Relaxed structures from a DFT study of NbH adsorbed on Si-terminated NbSi2(10-12)

They can include metastable forms and reference structures, such as a clean host or a free molecule. Learned potentials proposed many of the starting structures, and made any amorphous part.

A slab (HNb28Si60), relaxed in rev-vdW-DF2 with the first 45 atoms held:
89
Lattice="14.3393 0 0 -4.658 10.7008 0 0 0 22.5" pbc="T T F"
Si 10.837 1.617 6
Si 6.56 2.243 6.037
Si -0.275 5.184 6
Si 9.787 5.81 6.037
Si 2.952 8.751 6
Si -1.325 9.377 6.037
Si 13.782 0.504 6.487
Si 2.67 4.071 6.487
Si 5.897 7.638 6.487
Nb 8.364 0.541 6.881
Si 4.105 1.081 6.863
Nb 11.592 4.108 6.881
Si 7.332 4.648 6.863
Nb 0.479 7.674 6.881
Si 10.559 8.215 6.863
Nb 0.284 2.986 7.313
Nb 3.511 6.553 7.313
Nb 6.738 10.12 7.313
Nb 1.702 0.082 7.744
Nb 4.929 3.648 7.744
Nb 8.156 7.215 7.744
Si 9.119 3.031 7.763
Si -1.993 6.598 7.763
Si 1.234 10.165 7.763
Si 12.238 1.901 8.138
Si 1.126 5.468 8.138
Si 4.353 9.035 8.138
Si 6.803 2.023 8.588
Si 2.526 2.649 8.626
Si 10.03 5.59 8.588
Si 5.753 6.216 8.626
Si -1.082 9.157 8.588
Si 8.981 9.783 8.626
Si 9.748 0.911 9.076
Si -1.364 4.478 9.076
Si 1.863 8.045 9.076
Nb 4.331 0.947 9.47
Si 0.071 1.487 9.451
Nb 7.558 4.514 9.47
Si 3.298 5.054 9.451
Nb 10.785 8.081 9.47
Si 6.525 8.621 9.451
Nb 10.589 3.393 9.901
Nb -0.523 6.96 9.901
Nb 2.704 10.526 9.901
Nb 12 0.495 10.309
Si 5.079 3.422 10.311
Nb 0.883 4.061 10.305
Si 8.31 7.014 10.304
Nb 4.121 7.618 10.332
Si -2.796 10.564 10.319
Si 8.238 2.276 10.703
Si 11.468 5.85 10.704
Si 0.336 9.432 10.708
Si 6.016 6.007 11.117
Si 12.829 3.069 11.172
Si 1.725 6.604 11.169
Si 9.171 9.604 11.233
Si 4.969 10.164 11.189
Si 2.723 2.447 11.269
Si 8.969 4.917 11.56
Si 5.708 1.323 11.705
Si -2.146 8.459 11.693
Nb 0.305 1.401 12.051
Nb 3.598 4.954 12.075
Nb 6.791 8.441 12.106
Si 10.466 1.912 12.215
Si -0.661 5.456 12.212
Si 2.507 9.061 12.167
Nb 9.848 7.364 12.338
Nb 3.366 0.209 12.392
Nb 6.604 3.752 12.382
Nb 7.971 0.861 12.847
Si 12.257 0.227 12.946
Si 1.199 3.844 12.941
Nb 11.148 4.473 12.91
Nb 0.08 8.015 12.868
Si 4.272 7.456 13.001
Si 4.214 2.607 13.228
Si -3.647 9.799 13.161
Si 6.062 5.979 13.539
H 8.278 7.632 13.485
Si 12.81 2.624 13.57
Si 1.8 6.266 13.59
Si -2.19 6.86 13.623
Si 4.942 9.758 13.613
Si 1.041 10.429 13.62
Si 8.861 3.117 13.738
Nb 8.56 5.632 13.95

A slab (HNb28Si60), relaxed in rev-vdW-DF2 with the first 45 atoms held:
89
Lattice="14.3393 0 0 -4.658 10.7008 0 0 0 22.5" pbc="T T F"
Si 10.837 1.617 6
Si 6.56 2.243 6.037
Si -0.275 5.184 6
Si 9.787 5.81 6.037
Si 2.952 8.751 6
Si -1.325 9.377 6.037
Si 13.782 0.504 6.487
Si 2.67 4.071 6.487
Si 5.897 7.638 6.487
Nb 8.364 0.541 6.881
Si 4.105 1.081 6.863
Nb 11.592 4.108 6.881
Si 7.332 4.648 6.863
Nb 0.479 7.674 6.881
Si 10.559 8.215 6.863
Nb 0.284 2.986 7.313
Nb 3.511 6.553 7.313
Nb 6.738 10.12 7.313
Nb 1.702 0.082 7.744
Nb 4.929 3.648 7.744
Nb 8.156 7.215 7.744
Si 9.119 3.031 7.763
Si -1.993 6.598 7.763
Si 1.234 10.165 7.763
Si 12.238 1.901 8.138
Si 1.126 5.468 8.138
Si 4.353 9.035 8.138
Si 6.803 2.023 8.588
Si 2.526 2.649 8.626
Si 10.03 5.59 8.588
Si 5.753 6.216 8.626
Si -1.082 9.157 8.588
Si 8.981 9.783 8.626
Si 9.748 0.911 9.076
Si -1.364 4.478 9.076
Si 1.863 8.045 9.076
Nb 4.331 0.947 9.47
Si 0.071 1.487 9.451
Nb 7.558 4.514 9.47
Si 3.298 5.054 9.451
Nb 10.785 8.081 9.47
Si 6.525 8.621 9.451
Nb 10.589 3.393 9.901
Nb -0.523 6.96 9.901
Nb 2.704 10.526 9.901
Nb 12.008 0.476 10.312
Si 5.074 3.421 10.316
Nb 0.889 4.066 10.324
Si 8.322 6.991 10.312
Nb 4.123 7.643 10.328
Si -2.801 10.556 10.323
Si 8.202 2.294 10.724
Si 11.457 5.876 10.725
Si 0.336 9.435 10.716
Si 2.724 2.429 11.248
Si 12.842 3.075 11.192
Si 1.725 6.645 11.189
Si 9.198 9.557 11.231
Si 4.936 10.18 11.175
Si 5.947 5.999 11.26
Si 5.734 1.326 11.705
Si 8.966 4.897 11.668
Si -2.18 8.456 11.714
Nb 0.3 1.382 12.048
Si 10.414 1.868 11.974
Nb 3.537 4.954 12.046
Nb 6.79 8.509 12.018
Si -0.661 5.474 12.219
Si 2.581 9.033 12.256
Nb 3.374 0.204 12.403
Nb 6.58 3.776 12.41
Nb 9.81 7.339 12.406
Nb 11.178 4.426 12.878
Nb 0.069 8.029 12.877
Si 12.19 0.29 12.975
Nb 8.04 0.963 12.991
Si 1.162 3.8 12.958
Si 4.37 7.429 12.964
Si 4.193 2.639 13.205
Si 7.46 6.201 13.191
Si -3.701 9.783 13.201
Si 12.871 2.639 13.627
Si 1.683 6.175 13.592
Si -2.203 6.859 13.612
Si 5.237 9.853 13.588
Si 1.028 10.436 13.597
Si 8.79 3.543 13.716
Nb 10.348 1.657 14.441
H 8.525 1.21 14.875

A slab (HNb28Si60), relaxed in rev-vdW-DF2 with the first 45 atoms held:
89
Lattice="14.3393 0 0 -4.658 10.7008 0 0 0 22.5" pbc="T T F"
Si 10.837 1.617 6
Si 6.56 2.243 6.037
Si -0.275 5.184 6
Si 9.787 5.81 6.037
Si 2.952 8.751 6
Si -1.325 9.377 6.037
Si 13.782 0.504 6.487
Si 2.67 4.071 6.487
Si 5.897 7.638 6.487
Nb 8.364 0.541 6.881
Si 4.105 1.081 6.863
Nb 11.592 4.108 6.881
Si 7.332 4.648 6.863
Nb 0.479 7.674 6.881
Si 10.559 8.215 6.863
Nb 0.284 2.986 7.313
Nb 3.511 6.553 7.313
Nb 6.738 10.12 7.313
Nb 1.702 0.082 7.744
Nb 4.929 3.648 7.744
Nb 8.156 7.215 7.744
Si 9.119 3.031 7.763
Si -1.993 6.598 7.763
Si 1.234 10.165 7.763
Si 12.238 1.901 8.138
Si 1.126 5.468 8.138
Si 4.353 9.035 8.138
Si 6.803 2.023 8.588
Si 2.526 2.649 8.626
Si 10.03 5.59 8.588
Si 5.753 6.216 8.626
Si -1.082 9.157 8.588
Si 8.981 9.783 8.626
Si 9.748 0.911 9.076
Si -1.364 4.478 9.076
Si 1.863 8.045 9.076
Nb 4.331 0.947 9.47
Si 0.071 1.487 9.451
Nb 7.558 4.514 9.47
Si 3.298 5.054 9.451
Nb 10.785 8.081 9.47
Si 6.525 8.621 9.451
Nb 10.589 3.393 9.901
Nb -0.523 6.96 9.901
Nb 2.704 10.526 9.901
Nb 12.002 0.497 10.321
Si 5.093 3.423 10.321
Nb 0.896 4.079 10.325
Si 8.322 6.984 10.311
Nb 4.124 7.604 10.31
Si -2.816 10.555 10.31
Si 8.221 2.311 10.741
Si 11.451 5.867 10.713
Si 0.32 9.423 10.716
Si 12.836 3.062 11.165
Si 5.969 5.981 11.226
Si 1.722 6.62 11.178
Si 4.967 10.19 11.157
Si 2.717 2.444 11.258
Si 9.187 9.565 11.255
Si 5.726 1.318 11.698
Si 8.928 4.889 11.708
Si -2.18 8.458 11.71
Nb 0.305 1.38 12.047
Nb 6.784 8.496 12.006
Si 2.511 8.983 11.981
Nb 3.547 4.959 12.051
Si 10.445 1.919 12.23
Si -0.646 5.485 12.241
Nb 3.333 0.216 12.397
Nb 6.579 3.767 12.414
Nb 9.813 7.333 12.406
Si 12.263 0.349 12.944
Nb 11.177 4.467 12.876
Nb 0.103 8.041 12.898
Nb 7.952 0.809 12.95
Si 1.165 3.897 12.952
Si 4.391 7.527 12.96
Si 4.209 2.644 13.203
Si 7.396 6.209 13.202
Si -3.681 9.768 13.218
Si 13.006 2.833 13.586
Si 8.907 3.308 13.617
Si 1.94 6.405 13.615
Si -2.208 6.867 13.606
Si 5.234 9.837 13.569
Si 0.793 10.448 13.694
Nb 2.836 9.178 14.444
H 7.815 0.319 14.872

A slab (HNb28Si60), relaxed in rev-vdW-DF2 with the first 45 atoms held:
89
Lattice="14.3393 0 0 -4.658 10.7008 0 0 0 22.5" pbc="T T F"
Si 10.837 1.617 6
Si 6.56 2.243 6.037
Si -0.275 5.184 6
Si 9.787 5.81 6.037
Si 2.952 8.751 6
Si -1.325 9.377 6.037
Si 13.782 0.504 6.487
Si 2.67 4.071 6.487
Si 5.897 7.638 6.487
Nb 8.364 0.541 6.881
Si 4.105 1.081 6.863
Nb 11.592 4.108 6.881
Si 7.332 4.648 6.863
Nb 0.479 7.674 6.881
Si 10.559 8.215 6.863
Nb 0.284 2.986 7.313
Nb 3.511 6.553 7.313
Nb 6.738 10.12 7.313
Nb 1.702 0.082 7.744
Nb 4.929 3.648 7.744
Nb 8.156 7.215 7.744
Si 9.119 3.031 7.763
Si -1.993 6.598 7.763
Si 1.234 10.165 7.763
Si 12.238 1.901 8.138
Si 1.126 5.468 8.138
Si 4.353 9.035 8.138
Si 6.803 2.023 8.588
Si 2.526 2.649 8.626
Si 10.03 5.59 8.588
Si 5.753 6.216 8.626
Si -1.082 9.157 8.588
Si 8.981 9.783 8.626
Si 9.748 0.911 9.076
Si -1.364 4.478 9.076
Si 1.863 8.045 9.076
Nb 4.331 0.947 9.47
Si 0.071 1.487 9.451
Nb 7.558 4.514 9.47
Si 3.298 5.054 9.451
Nb 10.785 8.081 9.47
Si 6.525 8.621 9.451
Nb 10.589 3.393 9.901
Nb -0.523 6.96 9.901
Nb 2.704 10.526 9.901
Nb 12.007 0.508 10.325
Si 5.089 3.417 10.318
Nb 0.895 4.033 10.297
Si 8.306 6.99 10.32
Nb 4.116 7.629 10.321
Si -2.795 10.552 10.322
Si 8.224 2.298 10.719
Si 11.429 5.859 10.71
Si 0.333 9.437 10.737
Si 2.738 2.418 11.23
Si 12.826 3.043 11.179
Si 1.733 6.634 11.184
Si 4.952 10.207 11.179
Si 5.958 5.999 11.26
Si 9.175 9.569 11.262
Si 5.699 1.318 11.718
Si 8.937 4.892 11.707
Si -2.166 8.451 11.711
Nb 0.323 1.388 12.038
Nb 3.545 4.948 12.027
Si -0.717 5.425 11.978
Nb 6.762 8.518 12.044
Si 2.56 9.041 12.218
Si 10.47 1.912 12.258
Nb 3.348 0.201 12.413
Nb 6.586 3.767 12.408
Nb 9.807 7.34 12.421
Nb 7.952 0.885 12.875
Si 1.139 3.913 12.937
Nb 11.221 4.481 12.902
Si 4.368 7.415 12.948
Nb 0.064 7.958 12.887
Si 12.275 0.313 12.957
Si 4.17 2.651 13.198
Si 7.434 6.209 13.217
Si -3.685 9.779 13.209
Si 13.07 2.822 13.617
Si 8.907 3.302 13.6
Si 1.86 6.223 13.627
Si 5.003 9.823 13.589
Si 1.017 10.412 13.612
Si -2.334 6.865 13.701
Nb -0.437 5.315 14.496
H 0.535 4.756 15.944

A slab (HNb28Si60), relaxed in rev-vdW-DF2 with the first 45 atoms held:
89
Lattice="14.3393 0 0 -4.658 10.7008 0 0 0 22.5" pbc="T T F"
Si 10.837 1.617 6
Si 6.56 2.243 6.037
Si -0.275 5.184 6
Si 9.787 5.81 6.037
Si 2.952 8.751 6
Si -1.325 9.377 6.037
Si 13.782 0.504 6.487
Si 2.67 4.071 6.487
Si 5.897 7.638 6.487
Nb 8.364 0.541 6.881
Si 4.105 1.081 6.863
Nb 11.592 4.108 6.881
Si 7.332 4.648 6.863
Nb 0.479 7.674 6.881
Si 10.559 8.215 6.863
Nb 0.284 2.986 7.313
Nb 3.511 6.553 7.313
Nb 6.738 10.12 7.313
Nb 1.702 0.082 7.744
Nb 4.929 3.648 7.744
Nb 8.156 7.215 7.744
Si 9.119 3.031 7.763
Si -1.993 6.598 7.763
Si 1.234 10.165 7.763
Si 12.238 1.901 8.138
Si 1.126 5.468 8.138
Si 4.353 9.035 8.138
Si 6.803 2.023 8.588
Si 2.526 2.649 8.626
Si 10.03 5.59 8.588
Si 5.753 6.216 8.626
Si -1.082 9.157 8.588
Si 8.981 9.783 8.626
Si 9.748 0.911 9.076
Si -1.364 4.478 9.076
Si 1.863 8.045 9.076
Nb 4.331 0.947 9.47
Si 0.071 1.487 9.451
Nb 7.558 4.514 9.47
Si 3.298 5.054 9.451
Nb 10.785 8.081 9.47
Si 6.525 8.621 9.451
Nb 10.589 3.393 9.901
Nb -0.523 6.96 9.901
Nb 2.704 10.526 9.901
Nb 12 0.494 10.313
Si 5.078 3.422 10.313
Nb 0.883 4.058 10.304
Si 8.313 7.02 10.311
Nb 4.118 7.617 10.336
Si -2.798 10.569 10.32
Si 8.228 2.288 10.708
Si 11.456 5.861 10.722
Si 0.335 9.441 10.709
Si 5.999 5.999 11.117
Si 12.837 3.066 11.169
Si 1.726 6.607 11.168
Si 9.169 9.588 11.245
Si 4.965 10.171 11.193
Si 2.728 2.451 11.269
Si 8.972 4.909 11.585
Si 5.701 1.337 11.707
Si -2.148 8.48 11.68
Nb 0.315 1.392 12.043
Nb 3.58 4.95 12.062
Nb 6.773 8.478 12.057
Si 10.47 1.891 12.198
Si -0.655 5.457 12.225
Si 2.521 9.038 12.167
Nb 3.356 0.219 12.398
Nb 6.589 3.774 12.391
Nb 9.846 7.347 12.351
Nb 7.958 0.83 12.826
Si 1.183 3.828 12.941
Nb 0.087 8.014 12.862
Si 12.277 0.184 12.964
Nb 11.174 4.462 12.951
Si 4.355 7.375 13.013
Si 4.215 2.622 13.228
Si -3.688 9.781 13.178
Si 6.393 6.149 13.461
Si 12.786 2.539 13.563
Si 1.786 6.242 13.582
Si -2.179 6.92 13.599
Si 4.836 9.671 13.608
Si 1.028 10.43 13.604
Si 8.777 3.056 13.702
Nb 8.848 5.496 14.067
H 10.543 4.883 14.754
